Trigonal MgCuCl3 from first principles

This crystal was derived from MgAgCl3 (R-3; itself a constructed crystal) by replacing Ag by Cu.

How was it computed?
The geometry is from HSE06 (VASP, 500 eV cutoff) under symmetry constraints. Values from r2SCAN (VASP), the machine-learned potential PET-OMAD-S and PBEsol (VASP) follow a separate relaxation.

Computing times, on virtual CPUs of a shared AMD EPYC server
Method | k-points | One run
HSE06 (VASP) | 3×3×3 | 8.8 min on 8 CPUs
PBEsol (VASP) | 5×5×5 | 2.6 min on 1 CPU
r2SCAN (VASP) | 5×5×5 | 4.9 min on 4 CPUs
B3LYP (VASP) | 3×3×3 | 4.6 min on 8 CPUs
PET-OMAD-S | n/a | under 1 s on 1 CPU
One run is the wall time to compute the 10-atom cell from scratch, at fixed geometry with those k-points, plus any analysis of its bands, orbitals and charges, which differs between methods. Semilocal runs correct the energies, forces and stresses of HSE06 (VASP) for a coarse k-mesh, and a single run's time leaves them out.

An atom moved by 1.1 Å as the cell relaxed, so its bonds may not be those that it was built with. The HSE06 k-mesh is coarse, which can put its gap about 0.05 eV off.

Where are the atoms?
Trigonal, R-3 (No. 148, hexagonal axes), with a = 6.384 Å, c = 19.720 Å
Mg 6c (0, 0, 0.3338)
Cl 18f (0.0219, 0.3324, 0.2608)
Cu 6c (0, 0, 0.0699)

Mg has 6 Cl at 2.51 Å.

What is known of its stability?
At 0 K, PET-OMAD-S finds no imaginary vibration in a supercell of 80 atoms.

What does the calculation predict?
Band gap (eV): HSE06 gives 4.48, r2SCAN gives 3.16, PBEsol gives 2.72
Formation energy (eV/atom): HSE06 gives −1.440, r2SCAN gives −1.507, PET-OMAD-S gives −1.307, PBEsol gives −1.317
Volume per atom (Å³): HSE06 gives 23.20, r2SCAN gives 21.13, PET-OMAD-S gives 21.17, PBEsol gives 21.11
Bulk modulus (GPa): PET-OMAD-S gives 16
Harmonic-mean electron mass (m_e): r2SCAN gives 0.449, PBEsol gives 0.408

In HSE06 the gap is direct; the valence edge is mainly Cu d.